Relaxed crystal structures

Ti6In2O (Fm-3m), relaxed in r2SCAN:
{"group": "Fm-3m", "cell": {"a": 8.329}, "sites": [["Ti", "24e", 0.2599, 0, 0], ["In", "8c", 0.25, 0.25, 0.25], ["O", "4a", 0, 0, 0]]}

Zr6Ga2O (Fm-3m), relaxed in r2SCAN:
{"group": "Fm-3m", "cell": {"a": 8.798}, "sites": [["Zr", "24e", 0.2564, 0, 0], ["Ga", "8c", 0.25, 0.25, 0.25], ["O", "4a", 0, 0, 0]]}

Zr6Tl2O (Fm-3m), relaxed in r2SCAN:
{"group": "Fm-3m", "cell": {"a": 9.002}, "sites": [["Zr", "24e", 0.2565, 0, 0], ["Tl", "8c", 0.25, 0.25, 0.25], ["O", "4a", 0, 0, 0]]}

Ti6Tl2O (I4/mmm), relaxed in r2SCAN:
{"group": "I4/mmm", "cell": {"a": 6.121, "c": 7.849}, "sites": [["Ti", "4e", 0, 0, 0.2744], ["Ti", "8h", 0.2524, 0.2524, 0], ["Tl", "4d", 0, 0.5, 0.25], ["O", "2a", 0, 0, 0]]}
